Relaxed structures from a DFT study of Sn(iPr)(NMe2)3 adsorbed on α-cristobalite SiO2(101) with 4.9 single silanols per nm²

They can include metastable forms and reference structures, such as a clean host or a free molecule. Learned potentials proposed many of the starting structures, and made any amorphous part.

A slab (C9H41N3O64Si32Sn), relaxed in r2SCAN+rVV10 with the first 40 atoms held:
150
Lattice="12.8567 0 0 -2.0524 12.6918 0 0 0 32" pbc="T T F"
H 7.08 2.814 5
H 3.353 5.987 5
H -0.375 9.16 5
H 8.755 12.333 5
H 1.73 0.184 5.474
H 10.859 3.357 5.474
H 7.132 6.53 5.474
H 3.405 9.703 5.474
O 5.86 1.102 6.332
O 2.133 4.275 6.332
O 11.262 7.448 6.332
O 7.535 10.621 6.332
Si 6.589 2.542 6.355
Si 2.862 5.715 6.355
Si -0.866 8.888 6.355
Si 8.264 12.061 6.355
Si 2.254 0.294 6.843
O 9.267 0.518 6.773
Si 11.383 3.467 6.843
O 5.539 3.691 6.773
Si 7.656 6.64 6.843
O 1.812 6.864 6.773
Si 3.929 9.813 6.843
O 10.941 10.037 6.773
O 0 2.816 6.898
O 9.129 5.989 6.898
O 5.402 9.162 6.898
O 1.675 12.335 6.898
Si 5.232 0.017 7.345
O 2.383 1.84 7.29
Si 1.505 3.19 7.345
O 11.512 5.013 7.29
Si 10.634 6.363 7.345
O 7.785 8.186 7.29
Si 6.907 9.536 7.345
O 4.058 11.358 7.29
O 7.806 2.577 7.414
O 4.078 5.75 7.414
O 0.351 8.923 7.414
O 9.48 12.096 7.414
Si 1.646 8.064 7.848
Si 9.103 1.717 7.857
O 10.407 2.672 7.864
Si 5.378 4.897 7.857
O 6.685 5.845 7.863
O 2.953 9.013 7.865
Si 10.784 11.239 7.852
O -0.777 12.201 7.862
O 5.255 0.669 8.815
O 1.526 3.818 8.831
O 10.639 6.996 8.829
O 6.962 10.156 8.826
O 1.389 7.487 9.333
O 8.905 1.149 9.359
O 5.179 4.388 9.38
O 10.638 10.667 9.357
O -0.007 2.2 10.235
O 1.736 11.696 10.224
Si 4.594 0.414 10.258
Si 0.83 3.588 10.262
O 9.186 5.346 10.275
Si 9.97 6.767 10.274
O 5.444 8.546 10.252
Si 6.257 9.952 10.26
O 5.265 11.192 10.511
O 3.575 1.632 10.58
O -0.162 4.817 10.587
O 8.953 7.977 10.605
Si 9.324 1.344 10.91
Si 5.608 4.602 10.929
Si 1.899 7.692 10.854
Si 11.082 10.912 10.897
O 3.367 7.053 11.011
O 10.81 0.763 11.186
O 7.076 3.984 11.189
O 2.044 9.255 11.228
O -0.306 10.333 11.229
O 9.422 2.913 11.297
O -1.698 12.486 11.252
O 5.74 0.418 11.385
Si 12.358 1.154 11.375
O 1.966 3.555 11.414
Si 8.634 4.317 11.404
O 5.715 6.152 11.385
O 11.135 6.789 11.394
Si 4.866 7.534 11.385
O 7.41 9.94 11.402
Si 1.266 10.661 11.389
Si 3.323 2.731 11.74
Si -0.401 5.927 11.743
Si 8.759 9.113 11.749
O 4.547 3.783 11.841
O 0.866 6.925 11.84
O 10.001 10.145 11.822
Si 4.98 12.181 11.784
O 8.297 0.548 11.868
O -0.263 1.831 12.849
O 4.983 8.238 12.841
O 1.617 11.324 12.838
O 8.851 4.983 12.879
H 4.829 9.197 12.913
H 9.771 5.122 13.147
H 2.569 11.304 13.061
O 4.704 11.364 13.107
H 3.368 1.07 13.237
H 0.654 1.809 13.156
O 3.033 1.972 13.157
O -0.744 5.181 13.153
O 8.649 8.441 13.224
H -0.424 4.278 13.254
H 8.217 7.583 13.274
H 6.24 1.594 13.655
H 7.907 12.634 13.742
H 6.354 3.345 13.781
H 8.339 10.921 13.89
H 5.891 11.403 14.122
H 8.596 2.269 14.169
C 6.448 2.413 14.344
C 7.947 11.786 14.423
N 6.591 11.491 14.932
C 7.842 2.334 14.957
H 6.903 9.414 15.049
H 5.669 2.418 15.112
H 3.617 11.392 15.21
H 8.012 4.443 15.283
H 8.612 12.011 15.259
C 6.566 10.227 15.694
H 2.496 12.656 15.739
C 8.12 3.525 15.868
H 5.553 10.032 16.04
Sn 7.952 0.497 16.108
C 3.19 11.875 16.091
H 9.125 3.516 16.292
H 7.232 10.303 16.556
H 2.594 11.133 16.636
H 10.592 1.842 16.663
H 7.408 3.574 16.696
N 4.237 12.396 16.957
N 9.28 0.503 17.616
H 11.393 0.579 17.601
C 10.519 1.247 17.576
H 5.07 1.244 17.811
C 5.742 0.418 18.098
H 10.609 1.933 18.431
H 6.54 0.83 18.72
H 6.198 11.734 18.71
H 3.105 12.421 18.721
H 7.964 11.601 18.796
C 7.123 12.311 18.755
H 9.181 0.18 19.701

A slab (C9H41N3O64Si32Sn), relaxed in r2SCAN+rVV10 with the first 40 atoms held:
150
Lattice="12.8567 0 0 -2.0524 12.6918 0 0 0 32" pbc="T T F"
H 7.08 2.814 5
H 3.353 5.987 5
H -0.375 9.16 5
H 8.755 12.333 5
H 1.73 0.184 5.474
H 10.859 3.357 5.474
H 7.132 6.53 5.474
H 3.405 9.703 5.474
O 5.86 1.102 6.332
O 2.133 4.275 6.332
O 11.262 7.448 6.332
O 7.535 10.621 6.332
Si 6.589 2.542 6.355
Si 2.862 5.715 6.355
Si -0.866 8.888 6.355
Si 8.264 12.061 6.355
Si 2.254 0.294 6.843
O 9.267 0.518 6.773
Si 11.383 3.467 6.843
O 5.539 3.691 6.773
Si 7.656 6.64 6.843
O 1.812 6.864 6.773
Si 3.929 9.813 6.843
O 10.941 10.037 6.773
O 0 2.816 6.898
O 9.129 5.989 6.898
O 5.402 9.162 6.898
O 1.675 12.335 6.898
Si 5.232 0.017 7.345
O 2.383 1.84 7.29
Si 1.505 3.19 7.345
O 11.512 5.013 7.29
Si 10.634 6.363 7.345
O 7.785 8.186 7.29
Si 6.907 9.536 7.345
O 4.058 11.358 7.29
O 7.806 2.577 7.414
O 4.078 5.75 7.414
O 0.351 8.923 7.414
O 9.48 12.096 7.414
Si 1.648 8.07 7.849
Si 10.778 11.241 7.848
Si 9.103 1.716 7.858
O 10.407 2.673 7.864
Si 5.376 4.894 7.859
O 6.683 5.843 7.865
O 2.958 9.014 7.866
O -0.773 12.192 7.864
O 5.294 0.628 8.832
O 1.542 3.831 8.822
O 10.634 6.98 8.84
O 6.975 10.153 8.827
O 10.562 10.685 9.347
O 8.909 1.138 9.355
O 5.162 4.367 9.374
O 1.408 7.542 9.358
O 0.056 2.149 10.194
Si 0.86 3.553 10.248
Si 4.634 0.367 10.275
O 9.199 5.339 10.314
Si 9.99 6.752 10.301
O 5.492 8.514 10.26
Si 6.295 9.925 10.265
O 1.792 11.645 10.262
O 3.609 1.592 10.543
O 5.288 11.153 10.53
O -0.154 4.762 10.588
O 9 7.974 10.662
Si 9.363 1.33 10.9
Si 5.621 4.546 10.92
Si 1.912 7.713 10.882
Si 11.082 10.89 10.864
O 3.386 7.094 11.041
O 10.852 0.741 11.13
O 7.091 3.924 11.129
O -0.313 10.248 11.052
Si 12.394 1.128 11.349
O 9.461 2.898 11.28
O -1.656 12.455 11.269
O 5.77 0.384 11.423
O 2.007 3.533 11.387
Si 8.636 4.28 11.413
O 5.714 6.098 11.375
O 11.177 6.748 11.408
Si 4.912 7.501 11.388
O 1.996 9.245 11.408
O 7.437 9.923 11.41
Si 1.206 10.688 11.444
Si 3.347 2.679 11.709
Si -0.365 5.873 11.742
O 4.575 3.72 11.848
O 0.901 6.881 11.844
Si 8.788 9.118 11.798
O 10.051 10.126 11.847
Si 5.034 12.179 11.767
O 8.342 0.521 11.855
O -0.245 1.859 12.8
O 8.77 4.904 12.906
O 5.077 8.184 12.856
H 5.026 9.153 12.924
O 1.346 11.386 12.864
H 3.185 0.894 13
H 0.665 1.844 13.128
O 3.037 1.852 13.083
O 4.831 11.271 13.076
H -0.491 4.185 13.203
O -0.624 5.141 13.176
H 9.651 5.14 13.215
O 8.689 8.489 13.287
H 1.47 9.008 13.367
H 7.911 7.96 13.485
H -0.757 8.888 13.49
H 4.081 11.433 13.778
H -0.607 12.63 13.879
H -0.232 7.359 14.231
H 4.861 0.976 14.339
C -0.226 8.444 14.332
N 1.175 8.947 14.34
H 10.864 10.708 14.519
H 1.945 7.005 14.657
H 3.146 8.308 14.688
H 6.527 0.719 14.858
C -0.578 12.332 14.928
C 2.138 8.027 14.992
Sn 1.23 11.094 15.018
C 5.48 0.489 15.091
N 3.234 11.725 15.073
C -1.82 11.506 15.241
H 10.154 12.155 15.216
H -0.736 8.716 15.253
H 2.439 1.483 15.624
H 0.675 1.486 15.695
C 1.567 0.863 15.833
H 5.152 11.276 15.77
H 5.256 0.936 16.069
H 2.055 8.095 16.072
H 3.942 10.027 16.116
C 4.112 11.101 16.068
H -1.771 11.065 16.241
H 1.591 0.575 16.886
H 0.259 8.529 17.009
N 1.237 10.405 17.015
H 3.975 11.506 17.076
H 1.963 12.335 17.483
C 0.402 9.404 17.64
H -0.599 9.776 17.923
C 1.457 11.487 17.955
H 0.521 11.874 18.392
H 0.874 9.048 18.57
H 2.088 11.16 18.796

A slab (C9H41N3O64Si32Sn), relaxed in r2SCAN+rVV10 with the first 40 atoms held:
150
Lattice="12.8567 0 0 -2.0524 12.6918 0 0 0 32" pbc="T T F"
H 7.08 2.814 5
H 3.353 5.987 5
H -0.375 9.16 5
H 8.755 12.333 5
H 1.73 0.184 5.474
H 10.859 3.357 5.474
H 7.132 6.53 5.474
H 3.405 9.703 5.474
O 5.86 1.102 6.332
O 2.133 4.275 6.332
O 11.262 7.448 6.332
O 7.535 10.621 6.332
Si 6.589 2.542 6.355
Si 2.862 5.715 6.355
Si -0.866 8.888 6.355
Si 8.264 12.061 6.355
Si 2.254 0.294 6.843
O 9.267 0.518 6.773
Si 11.383 3.467 6.843
O 5.539 3.691 6.773
Si 7.656 6.64 6.843
O 1.812 6.864 6.773
Si 3.929 9.813 6.843
O 10.941 10.037 6.773
O 0 2.816 6.898
O 9.129 5.989 6.898
O 5.402 9.162 6.898
O 1.675 12.335 6.898
Si 5.232 0.017 7.345
O 2.383 1.84 7.29
Si 1.505 3.19 7.345
O 11.512 5.013 7.29
Si 10.634 6.363 7.345
O 7.785 8.186 7.29
Si 6.907 9.536 7.345
O 4.058 11.358 7.29
O 7.806 2.577 7.414
O 4.078 5.75 7.414
O 0.351 8.923 7.414
O 9.48 12.096 7.414
Si 5.378 4.89 7.846
Si 9.106 1.72 7.851
O 10.408 2.676 7.863
O 6.678 5.849 7.864
Si 1.652 8.064 7.852
O 2.951 9.021 7.864
Si 10.782 11.238 7.857
O -0.776 12.197 7.863
O 5.236 0.673 8.816
O 1.52 3.844 8.816
O 10.677 6.999 8.823
O 6.868 10.19 8.828
O 5.195 4.278 9.329
O 1.473 7.472 9.347
O 8.919 1.155 9.351
O 10.621 10.67 9.365
O 0.058 2.186 10.233
Si 0.831 3.609 10.248
O 9.154 5.38 10.23
Si 9.975 6.775 10.249
Si 4.578 0.445 10.267
O 5.409 8.578 10.281
Si 6.22 9.984 10.295
O 1.732 11.721 10.256
O 8.977 8.006 10.539
O 3.558 1.658 10.603
O -0.191 4.818 10.57
O 5.246 11.193 10.72
Si 9.386 1.398 10.883
Si 5.655 4.532 10.859
Si 1.924 7.701 10.887
Si 11.071 10.89 10.91
O 10.853 0.781 11.146
O 9.525 2.972 11.231
O 7.119 3.923 11.159
O 5.784 6.111 11.152
O 3.388 7.089 11.184
O 2.044 9.272 11.225
O -0.312 10.307 11.212
O -1.694 12.459 11.277
O 5.738 0.476 11.38
Si 12.399 1.153 11.379
O 1.986 3.647 11.379
Si 8.665 4.327 11.368
O 11.112 6.783 11.401
Si 4.942 7.47 11.369
O 7.426 9.956 11.375
Si 1.249 10.666 11.394
Si 3.311 2.793 11.733
Si -0.412 5.925 11.735
Si 8.742 9.092 11.715
O 4.579 3.796 11.817
O 0.852 6.93 11.826
O 10.011 10.088 11.84
O 8.33 0.67 11.852
Si 5.009 12.341 11.864
O -0.222 1.853 12.836
O 8.894 5.01 12.835
O 5.238 8.029 12.872
O 1.561 11.306 12.862
O -0.745 5.18 13.146
H 6.179 8.046 13.107
O 8.389 8.305 13.104
H 2.504 11.412 13.066
H 0.685 1.807 13.17
O 2.924 2.113 13.163
H 9.801 4.963 13.171
H 8.741 7.412 13.205
H -0.39 4.293 13.273
O 4.728 11.765 13.32
H 3.47 1.388 13.482
H 5.687 1.638 13.458
H 7.505 10.862 13.64
H 8.467 12.341 13.741
H 8.064 1.848 14.149
H 6.022 3.248 14.076
H 5.021 9.799 14.17
C 8.132 11.455 14.308
C 5.967 2.19 14.356
H 9.027 10.863 14.543
C 7.296 1.719 14.921
H 2.901 10.308 15.025
H 5.159 2.103 15.088
N 4.968 9.923 15.179
H 3.31 8.608 15.329
Sn 5.424 12.248 15.306
H 5.63 7.947 15.529
H 6.913 9.194 15.491
N 7.407 11.784 15.52
C 3.577 9.643 15.563
C 5.896 8.972 15.806
H 10.569 0.888 15.896
H 7.704 3.591 15.905
C 7.685 2.523 16.154
C 8.194 12.643 16.383
H 8.669 2.256 16.539
H 3.457 9.814 16.632
H 9.106 12.117 16.698
H 5.104 0.745 16.776
H 5.84 9.068 16.888
H 6.967 2.386 16.966
N 4.692 12.215 17.229
H 9.686 0.212 17.284
C 5.453 0.069 17.56
H 2.624 11.987 17.699
H 6.198 10.979 17.986
C 5.202 11.339 18.25
H 4.56 10.46 18.447
H 5.495 0.647 18.497
H 5.288 11.877 19.207

A slab (C9H41N3O64Si32Sn), relaxed in r2SCAN+rVV10 with the first 40 atoms held:
150
Lattice="12.8567 0 0 -2.0524 12.6918 0 0 0 32" pbc="T T F"
H 7.08 2.814 5
H 3.353 5.987 5
H -0.375 9.16 5
H 8.755 12.333 5
H 1.73 0.184 5.474
H 10.859 3.357 5.474
H 7.132 6.53 5.474
H 3.405 9.703 5.474
O 5.86 1.102 6.332
O 2.133 4.275 6.332
O 11.262 7.448 6.332
O 7.535 10.621 6.332
Si 6.589 2.542 6.355
Si 2.862 5.715 6.355
Si -0.866 8.888 6.355
Si 8.264 12.061 6.355
Si 2.254 0.294 6.843
O 9.267 0.518 6.773
Si 11.383 3.467 6.843
O 5.539 3.691 6.773
Si 7.656 6.64 6.843
O 1.812 6.864 6.773
Si 3.929 9.813 6.843
O 10.941 10.037 6.773
O 0 2.816 6.898
O 9.129 5.989 6.898
O 5.402 9.162 6.898
O 1.675 12.335 6.898
Si 5.232 0.017 7.345
O 2.383 1.84 7.29
Si 1.505 3.19 7.345
O 11.512 5.013 7.29
Si 10.634 6.363 7.345
O 7.785 8.186 7.29
Si 6.907 9.536 7.345
O 4.058 11.358 7.29
O 7.806 2.577 7.414
O 4.078 5.75 7.414
O 0.351 8.923 7.414
O 9.48 12.096 7.414
Si 9.107 1.721 7.848
Si 10.777 11.238 7.848
O 10.405 2.68 7.862
Si 5.375 4.886 7.855
O 6.677 5.846 7.866
Si 1.653 8.073 7.868
O 2.963 9.013 7.859
O -0.779 12.194 7.864
O 5.287 0.681 8.802
O 1.509 3.831 8.827
O 10.656 6.993 8.828
O 6.912 10.14 8.843
O 5.177 4.282 9.343
O 10.537 10.66 9.336
O 8.941 1.151 9.351
O 1.48 7.593 9.408
O 1.731 11.693 10.14
Si 4.556 0.415 10.211
O 9.077 5.416 10.239
Si 9.93 6.793 10.245
O -0.045 2.253 10.257
Si 0.82 3.626 10.265
O 5.408 8.571 10.343
Si 6.211 9.98 10.285
O 3.525 1.643 10.456
O 8.947 8.043 10.53
O -0.136 4.89 10.585
O 5.243 11.234 10.554
Si 9.352 1.416 10.891
Si 5.569 4.5 10.898
Si 11.04 10.911 10.855
Si 1.865 7.867 10.968
O -0.355 10.311 11.076
O 9.46 2.996 11.221
O 7.058 3.958 11.221
O 5.628 6.078 11.227
O -1.735 12.488 11.188
O 10.806 0.816 11.25
O 3.316 7.233 11.311
O 5.703 0.482 11.351
Si 12.37 1.174 11.39
O 1.964 3.571 11.407
Si 8.607 4.354 11.377
O 11.053 6.78 11.411
Si 4.892 7.495 11.445
O 1.968 9.409 11.412
O 7.38 9.993 11.423
Si 1.157 10.841 11.432
Si 3.273 2.649 11.696
Si -0.428 5.986 11.74
Si 8.724 9.139 11.696
Si 4.968 12.315 11.744
O 8.273 0.672 11.83
O 4.529 3.68 11.835
O 9.978 10.146 11.831
O 0.775 7.051 11.864
O 1.296 11.725 12.733
O 8.885 5.025 12.847
H 3.093 0.77 12.916
O -0.169 1.798 12.867
O 5.282 8.036 12.943
O 2.943 1.756 13.014
H 0.77 1.759 13.112
H 9.813 5.005 13.122
O -0.753 5.221 13.149
H 6.228 7.958 13.13
O 8.419 8.347 13.105
O 4.795 11.55 13.125
H 8.79 7.458 13.178
H -0.355 4.352 13.273
H 5.433 1.394 13.656
H 6.336 10.183 13.847
H 7.648 12.095 13.816
H 3.405 9.413 13.888
H 2.363 11.519 13.906
H 7.9 1.374 14.183
H 6.015 2.962 14.18
H 1.677 9.417 14.272
H 8.668 10.736 14.337
C 5.855 1.929 14.506
C 2.668 9.687 14.642
C 7.813 11.36 14.605
N 6.597 10.538 14.768
N 2.716 11.156 14.852
C 7.171 1.331 14.998
Sn 4.772 11.88 15.151
H 5.102 1.953 15.299
H 7.649 8.818 15.387
H 0.713 11.263 15.466
H 8.031 11.872 15.544
H 2.868 9.147 15.565
H 5.896 8.791 15.697
C 6.79 9.415 15.697
H 3.727 0.015 15.813
C 1.688 11.617 15.806
H 7.7 3.156 15.978
C 7.703 2.085 16.206
H 8.728 1.813 16.459
H 6.952 9.8 16.7
H 1.889 11.256 16.812
H 7.08 1.937 17.091
N 4.771 11.383 17.172
H 3.336 9.843 17.29
H 6.433 12.658 17.423
C 4.168 10.26 17.85
H 4.884 9.442 18.039
C 5.867 11.9 17.964
H 6.578 11.114 18.271
H 3.777 10.57 18.831
H 5.501 12.366 18.892
